Relaxed structures: F-43m ZnS(100) on P41212 SiO2(001)

8 cells of ZnS(100) on 5 of SiO2(001), with [001] along [120]; the film is strained by +3.1% and +3.1% in the plane and −3.9% along its normal. The learned potential PET-MAD placed the film on the substrate, for up to three pairs of terminations. DFT then relaxed up to 6 Å on each side of the interface, with the rest of the substrate held and the rest of the film rigid, and the same atoms of each slab alone.

The interface (110 O, 56 S, 55 Si and 56 Zn atoms), relaxed in r2SCAN+rVV10:
277
Lattice="4.9536 9.9073 0 -9.9073 4.9536 0 0 0 50.4" pbc="T T F"
O -0.788 1.311 6.716
O -5.742 6.264 6.716
O -0.788 6.264 6.716
O -5.742 11.218 6.716
O -0.788 11.218 6.716
Si -9.432 5.897 7.461
Si -4.478 5.897 7.461
Si 0.475 5.897 7.461
Si -4.478 10.851 7.461
Si 0.475 10.851 7.461
O -8.805 4.433 7.628
O -3.851 4.433 7.628
O 1.103 4.433 7.628
O -3.851 9.386 7.628
O 1.103 9.386 7.628
O -3.611 1.916 8.397
O -8.564 6.87 8.397
O -3.611 6.87 8.397
O 1.343 6.87 8.397
O -3.611 11.824 8.397
Si -3.424 3.457 8.847
Si 1.529 3.457 8.847
Si -3.424 8.41 8.847
Si 1.529 8.41 8.847
Si -3.424 13.364 8.847
O -6.844 3.668 9.284
O -1.89 3.668 9.284
O -6.844 8.622 9.284
O -1.89 8.622 9.284
O 3.064 8.622 9.284
O -4.367 3.775 10.126
O 0.586 3.775 10.126
O -4.367 8.728 10.126
O 0.586 8.728 10.126
O -4.367 13.682 10.126
Si -5.907 3.99 10.559
Si -0.954 3.99 10.559
Si -5.907 8.944 10.559
Si -0.954 8.944 10.559
Si 4 8.944 10.559
O -6.117 5.529 10.998
O -1.163 5.529 10.998
O -6.117 10.483 10.998
O -1.163 10.483 10.998
O 3.79 10.483 10.998
O -1.302 3.046 11.817
O -6.256 7.999 11.817
O -1.303 7.999 11.817
O 3.651 7.999 11.817
O -1.303 12.953 11.817
Si -1.513 1.512 12.267
Si -6.466 6.466 12.267
Si -1.513 6.466 12.267
Si -6.466 11.42 12.267
Si -1.513 11.42 12.267
O -7.999 6.256 12.717
O -3.046 6.256 12.717
O 1.908 6.256 12.717
O -3.046 11.21 12.717
O 1.908 11.21 12.717
O -0.569 1.174 13.531
O -5.523 6.128 13.531
O -0.569 6.128 13.531
O -5.523 11.082 13.531
O -0.569 11.082 13.531
Si -8.943 5.918 13.981
Si -3.989 5.918 13.981
Si 0.964 5.918 13.981
Si -3.989 10.872 13.981
Si 0.964 10.872 13.981
O -8.733 4.385 14.431
O -3.779 4.385 14.431
O 1.174 4.385 14.431
O -3.779 9.338 14.431
O 1.174 9.338 14.431
O -3.651 1.908 15.245
O -8.605 6.862 15.245
O -3.651 6.862 15.245
O 1.302 6.862 15.245
O -3.651 11.815 15.245
Si -3.441 3.441 15.695
Si 1.512 3.441 15.695
Si -3.441 8.395 15.695
Si 1.513 8.395 15.695
Si -3.441 13.348 15.695
O -6.862 3.651 16.145
O -1.908 3.651 16.145
O -6.862 8.605 16.145
O -1.908 8.605 16.145
O 3.046 8.605 16.145
O -4.385 3.779 16.959
O 0.569 3.779 16.959
O -4.385 8.733 16.959
O 0.569 8.733 16.959
O -4.385 13.687 16.959
Si -5.918 3.989 17.409
Si -0.964 3.989 17.409
Si -5.918 8.943 17.409
Si -0.964 8.943 17.409
Si 3.989 8.943 17.409
O -6.128 5.523 17.858
O -1.174 5.523 17.858
O -6.128 10.476 17.858
O -1.174 10.476 17.858
O 3.779 10.476 17.858
O -1.302 3.046 18.672
O -6.256 7.999 18.672
O -1.303 7.999 18.672
O 3.651 7.999 18.672
O -1.303 12.953 18.672
Si -1.513 1.512 19.122
Si -6.466 6.466 19.122
Si -1.513 6.466 19.122
Si -6.466 11.42 19.122
Si -1.513 11.42 19.122
O -8.041 6.266 19.423
O 1.879 11.283 19.432
O 1.906 6.188 19.536
O -3.032 6.274 19.678
O -2.982 11.126 19.759
O -0.588 1.063 20.361
O -5.574 6.298 20.438
O -0.558 6.267 20.398
O -5.529 11.026 20.366
O -0.482 11.007 20.354
Si -8.922 5.854 20.701
Si 0.955 5.927 20.812
Si 1.085 10.87 20.763
Si -4.056 6.022 20.913
Si -4.045 10.864 20.967
O -8.478 4.354 21.107
O -4.118 4.439 21.247
O 0.886 4.372 21.234
O 1.713 9.422 21.199
O -3.916 9.42 21.685
O -3.48 1.98 21.965
O -8.618 6.788 21.955
O 1.485 6.874 22.018
O -3.722 6.92 22.233
O -3.901 11.935 22.157
Si 1.183 3.354 22.446
Si -3.628 3.51 22.46
Si 1.494 8.424 22.467
Si -3.62 13.471 22.51
O -2.253 4.217 22.909
Si -3.798 8.39 22.938
O -7.248 8.689 22.939
O -0.014 8.854 22.858
O -4.802 14.21 23.343
O -2.287 13.492 23.409
O 0.076 3.367 23.619
O -4.689 3.457 23.683
O 2.598 8.577 23.674
O -1.192 11.083 23.711
O -2.452 8.75 23.8
Si -1.017 9.486 23.931
O -4.983 8.441 24.063
Si -1.115 12.656 24.135
Si -1.239 4.161 24.168
Si -6.593 8.555 24.399
Si 4.028 8.794 24.455
O -0.816 5.478 24.947
S -7.199 6.574 25.244
S -4.92 11.948 25.245
O -7.134 9.677 25.351
O 3.865 9.91 25.638
S -2.256 2.991 25.673
S 0.055 8.969 25.696
O -1.206 12.778 25.757
Zn 0.547 1.099 26.419
Zn -4.38 3.312 26.598
Zn -6.513 10.907 26.611
Zn -3.005 12.419 26.565
Zn -0.835 4.747 26.72
Zn 2.13 9.803 26.651
Zn -5.945 7.018 27.048
Zn -1.515 8.597 27.215
S 0.133 2.919 27.915
S 2.545 7.754 27.895
S -3.664 14.179 27.916
S -4.851 5.236 27.957
S -2.525 10.455 27.986
S -1.239 6.552 28.13
S -6.032 9.043 28.099
S 1.291 11.461 28.067
Zn -1.735 2.252 29.228
Zn -5.511 13.404 29.191
Zn -6.766 4.711 29.27
Zn 0.752 7.176 29.284
Zn -7.971 8.436 29.279
Zn -0.585 10.911 29.308
Zn -3.099 5.913 29.371
Zn -4.248 9.701 29.387
S 3.79 10.288 30.547
S -2.399 4.062 30.589
S 1.314 5.325 30.583
S -7.35 6.571 30.579
S -3.643 7.81 30.61
S 0.058 9.033 30.567
S -4.899 11.587 30.582
S -1.182 12.779 30.576
Zn -4.266 3.479 31.868
Zn -0.551 4.717 31.868
Zn -9.219 5.956 31.868
Zn -5.504 7.194 31.868
Zn -1.789 8.432 31.868
Zn 1.926 9.671 31.868
Zn -6.743 10.909 31.868
Zn -3.027 12.148 31.868
S 0.069 2.859 33.159
S -4.885 5.336 33.159
S -1.17 6.575 33.159
S 2.546 7.813 33.159
S -6.123 9.052 33.159
S -2.408 10.29 33.159
S 1.307 11.528 33.159
S -3.647 14.005 33.159
Zn -1.789 2.24 34.449
Zn -6.743 4.717 34.449
Zn -3.027 5.956 34.449
Zn 0.688 7.194 34.449
Zn -7.981 8.432 34.449
Zn -4.266 9.671 34.449
Zn -0.551 10.909 34.449
Zn -5.504 13.386 34.449
S -2.408 4.098 35.74
S 1.307 5.336 35.74
S -7.362 6.575 35.74
S -3.647 7.813 35.74
S 0.069 9.052 35.74
S 3.784 10.29 35.74
S -4.885 11.528 35.74
S -1.17 12.767 35.74
Zn -4.266 3.479 37.03
Zn -0.551 4.717 37.03
Zn -9.219 5.956 37.03
Zn -5.504 7.194 37.03
Zn -1.789 8.432 37.03
Zn 1.926 9.671 37.03
Zn -6.743 10.909 37.03
Zn -3.027 12.148 37.03
S 0.07 2.859 38.302
S -4.884 5.336 38.302
S -1.171 6.574 38.334
S 2.547 7.813 38.302
S -6.124 9.051 38.334
S -2.407 10.29 38.302
S 1.306 11.528 38.334
S -3.648 14.005 38.334
Zn -1.761 2.249 39.604
Zn -6.714 4.726 39.604
Zn -3.056 5.944 39.61
Zn 0.716 7.202 39.604
Zn -8.009 8.421 39.61
Zn -4.238 9.679 39.604
Zn -0.579 10.897 39.61
Zn -5.532 13.374 39.61
S -2.405 4.095 40.909
S 1.306 5.337 40.909
S -7.358 6.572 40.909
S -3.647 7.814 40.909
S 0.072 9.049 40.909
S 3.783 10.291 40.909
S -4.881 11.525 40.909
S -1.17 12.768 40.909
Zn -4.11 3.022 42.1
Zn -0.7 5.173 42.109
Zn -9.064 5.498 42.1
Zn -5.654 7.65 42.109
Zn -1.634 7.975 42.1
Zn 1.777 10.127 42.109
Zn -6.587 10.452 42.1
Zn -3.177 12.604 42.109
S -1.18 6.575 43.691
S -6.134 9.052 43.691
S 1.297 11.528 43.691
S -3.657 14.005 43.691

The strained slab of F-43m ZnS(100) alone (56 S and 56 Zn atoms), relaxed in r2SCAN+rVV10:
112
Lattice="4.9536 9.9073 0 -9.9073 4.9536 0 0 0 32" pbc="T T F"
S -2.404 4.09 6.758
S -7.358 6.566 6.758
S 0.074 9.044 6.758
S -4.881 11.52 6.758
Zn -3.813 3.635 8.341
Zn -8.767 6.112 8.341
Zn -1.335 8.588 8.341
Zn -6.289 11.065 8.342
Zn -1.013 4.568 8.352
Zn -5.967 7.045 8.351
Zn 1.466 9.522 8.35
Zn -3.489 11.998 8.351
S 0.068 2.861 9.541
S -4.887 5.338 9.541
S -1.176 6.578 9.541
S 2.544 7.815 9.541
S -6.129 9.055 9.54
S -2.41 10.291 9.541
S 1.302 11.532 9.54
S -3.653 14.009 9.54
Zn -1.783 2.212 10.84
Zn -6.737 4.688 10.84
Zn -3.04 5.984 10.845
Zn 0.694 7.165 10.84
Zn -7.993 8.461 10.845
Zn -4.26 9.643 10.841
Zn -0.562 10.939 10.844
Zn -5.516 13.416 10.845
S -2.41 4.099 12.117
S 1.305 5.337 12.148
S -7.363 6.576 12.116
S -3.649 7.815 12.148
S 0.067 9.053 12.116
S 3.781 10.292 12.147
S -4.887 11.53 12.117
S -1.172 12.768 12.148
Zn -4.268 3.48 13.419
Zn -0.552 4.718 13.419
Zn -9.221 5.957 13.419
Zn -5.506 7.195 13.419
Zn -1.791 8.434 13.419
Zn 1.925 9.672 13.419
Zn -6.744 10.911 13.419
Zn -3.029 12.149 13.419
S 0.067 2.861 14.71
S -4.887 5.338 14.71
S -1.171 6.576 14.71
S 2.544 7.815 14.71
S -6.125 9.053 14.71
S -2.41 10.291 14.71
S 1.305 11.53 14.71
S -3.648 14.007 14.71
Zn -1.791 2.242 16
Zn -6.744 4.718 16
Zn -3.029 5.957 16
Zn 0.686 7.195 16
Zn -7.983 8.434 16
Zn -4.268 9.672 16
Zn -0.552 10.911 16
Zn -5.506 13.387 16
S -2.41 4.099 17.29
S 1.305 5.338 17.29
S -7.364 6.576 17.29
S -3.648 7.815 17.29
S 0.067 9.053 17.29
S 3.782 10.291 17.29
S -4.887 11.53 17.29
S -1.171 12.768 17.29
Zn -4.268 3.48 18.581
Zn -0.552 4.718 18.581
Zn -9.221 5.957 18.581
Zn -5.506 7.195 18.581
Zn -1.791 8.434 18.581
Zn 1.925 9.672 18.581
Zn -6.744 10.911 18.581
Zn -3.029 12.149 18.581
S 0.068 2.861 19.852
S -4.885 5.338 19.852
S -1.173 6.576 19.884
S 2.545 7.814 19.852
S -6.126 9.052 19.884
S -2.408 10.291 19.852
S 1.304 11.529 19.884
S -3.649 14.006 19.884
Zn -1.762 2.25 21.154
Zn -6.716 4.727 21.154
Zn -3.057 5.945 21.16
Zn 0.714 7.204 21.154
Zn -8.011 8.422 21.16
Zn -4.239 9.681 21.154
Zn -0.58 10.899 21.16
Zn -5.534 13.376 21.16
S -2.406 4.096 22.46
S 1.305 5.339 22.46
S -7.36 6.573 22.46
S -3.649 7.816 22.46
S 0.071 9.05 22.46
S 3.782 10.292 22.46
S -4.883 11.527 22.46
S -1.172 12.769 22.46
Zn -4.112 3.023 23.65
Zn -0.702 5.175 23.66
Zn -9.066 5.5 23.65
Zn -5.655 7.652 23.66
Zn -1.635 7.977 23.65
Zn 1.775 10.128 23.66
Zn -6.589 10.453 23.65
Zn -3.178 12.605 23.66
S -1.182 6.576 25.242
S -6.136 9.053 25.242
S 1.295 11.53 25.242
S -3.659 14.007 25.242

The interface (110 O, 56 S, 55 Si and 56 Zn atoms), relaxed in r2SCAN+rVV10:
277
Lattice="4.9536 9.9073 0 -9.9073 4.9536 0 0 0 50.4" pbc="T T F"
O -1.911 1.301 6.512
O -6.865 6.255 6.512
O -1.911 6.255 6.512
O 3.043 6.255 6.512
O -1.911 11.208 6.512
Si -8.001 5.896 7.438
Si -3.047 5.896 7.438
Si 1.906 5.896 7.438
Si -3.047 10.85 7.438
Si 1.906 10.85 7.438
O -8.646 4.457 7.737
O -3.693 4.457 7.737
O 1.261 4.457 7.737
O -3.693 9.41 7.737
O 1.261 9.41 7.737
O -3.732 1.936 8.509
O -8.686 6.889 8.509
O -3.732 6.889 8.509
O 1.221 6.889 8.509
O -3.732 11.843 8.509
Si -3.45 3.454 8.984
Si 1.504 3.454 8.984
Si -3.45 8.407 8.984
Si 1.504 8.407 8.984
Si -3.45 13.361 8.984
O -6.868 3.633 9.457
O -1.915 3.633 9.457
O -6.868 8.587 9.457
O -1.915 8.587 9.457
O 3.039 8.587 9.457
O -4.394 3.786 10.245
O 0.56 3.786 10.245
O -4.394 8.74 10.245
O 0.56 8.74 10.245
O -4.394 13.693 10.245
Si -5.921 3.989 10.712
Si -0.968 3.989 10.712
Si -5.922 8.943 10.712
Si -0.968 8.943 10.712
Si 3.986 8.942 10.712
O -6.139 5.525 11.155
O -1.185 5.525 11.155
O -6.139 10.479 11.155
O -1.185 10.478 11.155
O 3.769 10.479 11.155
O -1.302 3.046 11.977
O -6.256 7.999 11.977
O -1.303 7.999 11.977
O 3.651 7.999 11.977
O -1.303 12.953 11.977
Si -1.513 1.512 12.426
Si -6.466 6.466 12.426
Si -1.513 6.466 12.426
Si -6.466 11.42 12.426
Si -1.513 11.42 12.426
O -7.999 6.256 12.876
O -3.046 6.256 12.876
O 1.908 6.256 12.876
O -3.046 11.21 12.876
O 1.908 11.21 12.876
O -0.569 1.174 13.69
O -5.523 6.128 13.69
O -0.569 6.128 13.69
O -5.523 11.082 13.69
O -0.569 11.082 13.69
Si -8.943 5.918 14.14
Si -3.989 5.918 14.14
Si 0.964 5.918 14.14
Si -3.989 10.872 14.14
Si 0.964 10.872 14.14
O -8.733 4.385 14.59
O -3.779 4.385 14.59
O 1.174 4.385 14.59
O -3.779 9.338 14.59
O 1.174 9.338 14.59
O -3.651 1.908 15.404
O -8.605 6.862 15.404
O -3.651 6.862 15.404
O 1.302 6.862 15.404
O -3.651 11.815 15.404
Si -3.441 3.441 15.854
Si 1.512 3.441 15.854
Si -3.441 8.395 15.854
Si 1.513 8.395 15.854
Si -3.441 13.348 15.854
O -6.862 3.651 16.304
O -1.908 3.651 16.304
O -6.862 8.605 16.304
O -1.908 8.605 16.304
O 3.046 8.605 16.304
O -4.385 3.779 17.118
O 0.569 3.779 17.118
O -4.385 8.733 17.118
O 0.569 8.733 17.118
O -4.385 13.687 17.118
Si -5.918 3.989 17.568
Si -0.964 3.989 17.568
Si -5.918 8.943 17.568
Si -0.964 8.943 17.568
Si 3.989 8.943 17.568
O -6.128 5.523 18.018
O -1.174 5.523 18.018
O -6.128 10.476 18.018
O -1.174 10.476 18.018
O 3.779 10.476 18.018
O -1.302 3.046 18.832
O -6.256 7.999 18.832
O -1.303 7.999 18.832
O 3.651 7.999 18.832
O -1.303 12.953 18.832
Si -1.513 1.512 19.282
Si -6.466 6.466 19.282
Si -1.513 6.466 19.282
Si -6.466 11.42 19.282
Si -1.513 11.42 19.282
O -8.041 6.456 19.643
O 1.913 10.975 19.615
O 1.917 6.253 19.739
O -3.018 11.091 19.756
O -3.017 6.319 19.9
O -0.582 1.039 20.492
O -5.572 6.032 20.525
O -0.487 11.138 20.539
O -0.522 6.173 20.551
O -5.514 11.248 20.566
Si -8.932 5.935 20.874
Si 1.012 6.002 21.048
Si 1.057 10.865 20.983
Si -4.005 10.952 21.028
Si -4.069 5.981 21.097
O -8.335 4.459 21.154
O 1.261 4.475 21.526
O -3.776 4.505 21.638
O -4.109 9.452 21.594
O 1.118 9.485 21.835
O -3.097 2.031 21.906
O -8.872 6.868 22.182
O -3.467 11.935 22.191
O 1.436 6.982 22.276
O -4.118 6.965 22.379
Si -3.49 13.516 22.524
Si -3.607 3.318 22.703
Si 1.211 3.407 22.729
Si -3.909 8.492 22.854
Si 1.365 8.422 23.035
O -4.941 13.939 23.064
O -2.328 8.588 23.182
O -4.993 2.791 23.322
O -7.266 4.022 23.547
O -7.292 8.228 23.502
O -1.315 6.134 23.745
O -2.56 3.776 23.844
O 0.062 3.865 23.762
O 2.616 8.793 24.012
Si -1.382 7.712 24.141
O 0.1 8.352 24.081
O -4.885 8.866 24.125
Si -1.258 4.604 24.316
Si -6.125 3.209 24.39
Si 4.199 8.866 24.47
Si -6.396 8.663 24.748
O -1.804 11.965 25.279
S -0.257 0.918 25.431
O -5.154 12.664 25.379
S 2.479 5.493 25.453
S -5.123 4.509 25.8
O -1.228 4.61 25.945
O -6.34 7.525 25.925
S -2.365 7.903 26.006
Zn -7.973 6.46 26.655
Zn -5.79 11.516 26.72
Zn -3.019 4.22 26.781
Zn 0.552 5.042 26.781
Zn -4.6 7.609 26.917
Zn -1.652 12.765 26.988
Zn 3.482 10.403 27.248
Zn -0.904 8.854 27.377
S 1.207 3.272 28.13
S -4.962 9.692 28.065
S -2.549 2.282 28.161
S -7.529 4.651 28.151
S 0.114 6.987 28.212
S -3.754 5.925 28.306
S 3.623 8.363 28.257
S -1.203 10.872 28.31
Zn -6.818 8.988 29.372
Zn -0.639 2.806 29.479
Zn -5.655 5.262 29.48
Zn -1.845 6.512 29.499
Zn -3.18 10.239 29.478
Zn -4.382 13.936 29.49
Zn 1.849 7.71 29.581
Zn 0.66 11.49 29.565
S -0.041 0.944 30.782
S -4.99 3.431 30.799
S -1.254 4.646 30.783
S 2.476 5.829 30.788
S -6.228 7.152 30.754
S -2.493 8.386 30.767
S 1.221 9.598 30.806
S -3.746 12.093 30.781
Zn -3.12 4.033 32.071
Zn 0.595 5.271 32.071
Zn -8.074 6.51 32.071
Zn -4.359 7.748 32.071
Zn -0.643 8.987 32.071
Zn 3.072 10.225 32.071
Zn -5.597 11.464 32.071
Zn -1.882 12.702 32.071
S -2.501 2.175 33.362
S 1.214 3.414 33.362
S -7.455 4.652 33.362
S -3.74 5.891 33.362
S -0.024 7.129 33.362
S 3.691 8.367 33.362
S -4.978 9.606 33.362
S -1.263 10.844 33.362
Zn -0.643 2.795 34.652
Zn -5.597 5.271 34.652
Zn -1.882 6.51 34.652
Zn 1.833 7.748 34.652
Zn -6.836 8.987 34.652
Zn -3.12 10.225 34.652
Zn 0.595 11.464 34.652
Zn -4.359 13.94 34.652
S -0.024 0.937 35.943
S -4.978 3.414 35.943
S -1.263 4.652 35.943
S 2.453 5.891 35.943
S -6.216 7.129 35.943
S -2.501 8.367 35.943
S 1.214 9.606 35.943
S -3.74 12.083 35.943
Zn -3.12 4.033 37.233
Zn 0.595 5.271 37.233
Zn -8.074 6.51 37.233
Zn -4.359 7.748 37.233
Zn -0.643 8.987 37.233
Zn 3.072 10.225 37.233
Zn -5.597 11.464 37.233
Zn -1.882 12.702 37.233
S -2.5 2.175 38.505
S 1.213 3.413 38.537
S -7.453 4.652 38.505
S -3.741 5.89 38.537
S -0.023 7.129 38.505
S 3.69 8.367 38.537
S -4.976 9.606 38.505
S -1.264 10.844 38.537
Zn -0.672 2.783 39.813
Zn -5.625 5.26 39.813
Zn -1.854 6.518 39.807
Zn 1.805 7.736 39.813
Zn -6.807 8.995 39.807
Zn -3.148 10.213 39.813
Zn 0.623 11.472 39.807
Zn -4.331 13.949 39.807
S -0.021 0.934 41.113
S -4.974 3.411 41.113
S -1.263 4.653 41.112
S 2.456 5.888 41.113
S -6.217 7.13 41.112
S -2.497 8.364 41.113
S 1.214 9.607 41.112
S -3.74 12.084 41.112
Zn -3.27 4.489 42.312
Zn 0.75 4.814 42.303
Zn -8.223 6.966 42.312
Zn -4.203 7.291 42.303
Zn -0.793 9.443 42.312
Zn 3.227 9.768 42.303
Zn -5.746 11.92 42.312
Zn -1.726 12.245 42.303
S 1.204 3.414 43.895
S -3.75 5.891 43.895
S 3.681 8.368 43.895
S -1.273 10.844 43.895

The interface (110 O, 56 S, 55 Si and 56 Zn atoms), relaxed in r2SCAN+rVV10:
277
Lattice="4.9536 9.9073 0 -9.9073 4.9536 0 0 0 50.4" pbc="T T F"
O -1.911 1.301 6.944
O -6.865 6.255 6.944
O -1.911 6.255 6.944
O 3.043 6.255 6.944
O -1.911 11.208 6.944
Si -8.001 5.896 7.87
Si -3.047 5.896 7.87
Si 1.906 5.896 7.87
Si -3.047 10.85 7.87
Si 1.906 10.85 7.87
O -8.646 4.457 8.169
O -3.693 4.457 8.169
O 1.261 4.457 8.169
O -3.693 9.41 8.169
O 1.261 9.41 8.169
O -3.732 1.936 8.941
O -8.686 6.889 8.941
O -3.732 6.889 8.941
O 1.221 6.889 8.941
O -3.732 11.843 8.941
Si -3.45 3.454 9.416
Si 1.504 3.454 9.416
Si -3.45 8.407 9.416
Si 1.504 8.407 9.416
Si -3.45 13.361 9.416
O -6.868 3.633 9.889
O -1.915 3.633 9.889
O -6.868 8.587 9.889
O -1.915 8.587 9.889
O 3.039 8.587 9.889
O -4.394 3.786 10.677
O 0.56 3.786 10.677
O -4.394 8.74 10.677
O 0.56 8.74 10.677
O -4.394 13.693 10.677
Si -5.921 3.989 11.144
Si -0.968 3.989 11.144
Si -5.922 8.943 11.144
Si -0.968 8.943 11.144
Si 3.986 8.942 11.144
O -6.139 5.525 11.587
O -1.185 5.525 11.587
O -6.139 10.479 11.587
O -1.185 10.478 11.587
O 3.769 10.479 11.587
O -1.302 3.046 12.409
O -6.256 7.999 12.409
O -1.303 7.999 12.409
O 3.651 7.999 12.409
O -1.303 12.953 12.409
Si -1.513 1.512 12.859
Si -6.466 6.466 12.859
Si -1.513 6.466 12.859
Si -6.466 11.42 12.859
Si -1.513 11.42 12.859
O -7.999 6.256 13.309
O -3.046 6.256 13.309
O 1.908 6.256 13.309
O -3.046 11.21 13.309
O 1.908 11.21 13.309
O -0.569 1.174 14.123
O -5.523 6.128 14.123
O -0.569 6.128 14.123
O -5.523 11.082 14.123
O -0.569 11.082 14.123
Si -8.943 5.918 14.572
Si -3.989 5.918 14.572
Si 0.964 5.918 14.572
Si -3.989 10.872 14.572
Si 0.964 10.872 14.572
O -8.733 4.385 15.022
O -3.779 4.385 15.022
O 1.174 4.385 15.022
O -3.779 9.338 15.022
O 1.174 9.338 15.022
O -3.651 1.908 15.836
O -8.605 6.862 15.836
O -3.651 6.862 15.836
O 1.302 6.862 15.836
O -3.651 11.815 15.836
Si -3.441 3.441 16.286
Si 1.512 3.441 16.286
Si -3.441 8.395 16.286
Si 1.513 8.395 16.286
Si -3.441 13.348 16.286
O -6.862 3.651 16.736
O -1.908 3.651 16.736
O -6.862 8.605 16.736
O -1.908 8.605 16.736
O 3.046 8.605 16.736
O -4.385 3.779 17.55
O 0.569 3.779 17.55
O -4.385 8.733 17.55
O 0.569 8.733 17.55
O -4.385 13.687 17.55
Si -5.918 3.989 18
Si -0.964 3.989 18
Si -5.918 8.943 18
Si -0.964 8.943 18
Si 3.989 8.943 18
O -6.128 5.523 18.45
O -1.174 5.523 18.45
O -6.128 10.476 18.45
O -1.174 10.476 18.45
O 3.779 10.476 18.45
O -1.302 3.046 19.264
O -6.256 7.999 19.264
O -1.303 7.999 19.264
O 3.651 7.999 19.264
O -1.303 12.953 19.264
Si -1.513 1.512 19.714
Si -6.466 6.466 19.714
Si -1.513 6.466 19.714
Si -6.466 11.42 19.714
Si -1.513 11.42 19.714
O -8.037 6.322 20.024
O -3.053 6.204 20.105
O 1.901 11.2 20.149
O 1.929 6.196 20.224
O -3.032 11.165 20.219
O -0.585 1.282 21.005
O -5.528 6.124 20.982
O -0.532 6.088 20.982
O -5.515 11.064 20.97
O -0.598 11.114 20.982
Si -8.935 5.936 21.299
Si -3.98 5.866 21.383
Si 0.928 10.856 21.382
Si 1 5.897 21.52
Si -4.001 10.912 21.493
O -3.861 14.254 21.519
O -3.785 4.332 21.838
O 1 9.288 21.752
O -3.804 9.416 22.091
O 1.311 4.433 22.162
O -8.415 6.795 22.563
O -3.508 6.845 22.571
O 1.363 6.932 22.724
O 1.208 11.732 22.698
O -3.739 11.935 22.713
Si -3.501 13.523 22.921
Si 1.55 8.497 23.042
Si -3.57 3.376 23.132
O -6.886 3.876 23.161
Si -3.456 8.313 23.204
Si 1.547 3.286 23.296
O 3.027 9.013 23.345
O -2.042 3.495 23.629
O -1.911 8.532 23.697
O -6.973 8.377 24.14
O -4.398 14.192 24.068
O -5.744 6.076 24.164
O -4.575 3.768 24.315
O 0.4 3.335 24.415
Si -6.05 4.472 24.412
O 0.597 8.859 24.35
O -4.415 8.355 24.51
Si -0.893 9.317 24.615
Si 3.994 9.488 24.596
O -1.167 1.218 24.808
Si -1.094 2.843 24.76
Si -5.781 7.525 24.85
O -1.299 10.544 25.447
O -6.813 4.292 25.771
O 3.687 8.608 25.848
S -1.593 3.848 26.587
Zn 2.475 7.84 27.001
Zn -2.487 10.305 26.963
S -5.863 7.271 27.056
Zn -5.808 4.99 27.175
Zn -0.731 2.159 27.531
S -2.067 8.149 27.49
S 2.752 5.691 27.552
S -3.581 12.034 27.712
S 1.38 9.608 27.815
S -4.86 3.111 27.865
S -9.613 5.298 27.913
Zn -3.99 7.695 28.644
Zn -5.323 11.204 28.924
Zn -0.391 8.807 28.99
Zn 3.221 9.856 29.137
Zn -1.777 12.445 29.067
Zn 1.305 5.321 29.177
Zn -3.348 3.692 29.343
Zn -8.215 6.186 29.391
S -3.523 5.797 30.216
S -4.737 9.316 30.228
S 1.442 3.286 30.332
S 0.178 6.92 30.335
S -2.225 1.973 30.374
S -7.192 4.452 30.441
S 3.919 8.047 30.406
S -1.073 10.607 30.384
Zn -5.302 5.106 31.635
Zn -1.687 6.296 31.611
Zn -6.533 8.784 31.625
Zn -2.937 9.991 31.602
Zn 0.787 11.231 31.629
Zn -0.409 2.611 31.678
Zn 2.038 7.538 31.652
Zn -4.155 13.705 31.653
S 0.204 0.728 32.925
S -4.749 3.205 32.925
S -1.034 4.443 32.925
S 2.681 5.682 32.925
S -5.988 6.92 32.925
S -2.272 8.158 32.925
S 1.443 9.397 32.925
S -3.511 11.874 32.925
Zn -2.892 3.824 34.215
Zn 0.824 5.062 34.215
Zn -7.845 6.301 34.215
Zn -4.13 7.539 34.215
Zn -0.415 8.778 34.215
Zn 3.3 10.016 34.215
Zn -5.369 11.254 34.215
Zn -1.653 12.493 34.215
S -2.272 1.966 35.506
S 1.443 3.205 35.506
S -7.226 4.443 35.506
S -3.511 5.682 35.506
S 0.204 6.92 35.506
S 3.92 8.158 35.506
S -4.749 9.397 35.506
S -1.034 10.635 35.506
Zn -0.415 2.585 36.796
Zn -5.369 5.062 36.796
Zn -1.653 6.301 36.796
Zn 2.062 7.539 36.796
Zn -6.607 8.778 36.796
Zn -2.892 10.016 36.796
Zn 0.824 11.254 36.796
Zn -4.13 13.731 36.796
S 0.204 0.728 38.087
S -4.749 3.205 38.087
S -1.034 4.443 38.087
S 2.681 5.682 38.087
S -5.988 6.92 38.087
S -2.272 8.158 38.087
S 1.443 9.397 38.087
S -3.511 11.874 38.087
Zn -2.892 3.825 39.379
Zn 0.823 5.063 39.356
Zn -7.846 6.302 39.379
Zn -4.131 7.54 39.356
Zn -0.415 8.778 39.379
Zn 3.3 10.017 39.356
Zn -5.369 11.255 39.379
Zn -1.654 12.494 39.356
S -2.268 1.953 40.665
S 1.438 3.219 40.665
S -7.222 4.429 40.665
S -3.516 5.695 40.665
S 0.209 6.906 40.665
S 3.914 8.172 40.665
S -4.745 9.383 40.665
S -1.039 10.649 40.665
Zn -0.417 2.585 41.971
Zn -5.37 5.062 41.971
Zn -1.654 6.3 41.971
Zn 2.06 7.539 41.971
Zn -6.608 8.777 41.971
Zn -2.893 10.016 41.971
Zn 0.822 11.254 41.971
Zn -4.131 13.731 41.971
S 0.359 0.779 43.301
S -4.595 3.255 43.301
S -1.188 4.39 43.3
S 2.836 5.732 43.301
S -6.142 6.867 43.3
S -2.118 8.209 43.301
S 1.288 9.344 43.3
S -3.665 11.821 43.3
Zn 0.824 5.061 43.456
Zn -4.129 7.538 43.456
Zn 3.301 10.015 43.456
Zn -1.652 12.492 43.456
